Relaxed crystal structures

V2Pb15S3 (P-3m1), relaxed in PBEsol:
{"group": "P-3m1", "cell": {"a": 3.443, "c": 51.696}, "sites": [["S", "1a", 0, 0, 0], ["V", "2d", "1/3", "2/3", 0.0291], ["S", "2d", "2/3", "1/3", 0.054], ["Pb", "2d", "2/3", "1/3", 0.1095], ["Pb", "2c", 0, 0, 0.1663], ["Pb", "2d", "1/3", "2/3", 0.2213], ["Pb", "2d", "2/3", "1/3", 0.2772], ["Pb", "2c", 0, 0, 0.3327], ["Pb", "2d", "1/3", "2/3", 0.3887], ["Pb", "2d", "2/3", "1/3", 0.4442], ["Pb", "1b", 0, 0, 0.5]]}
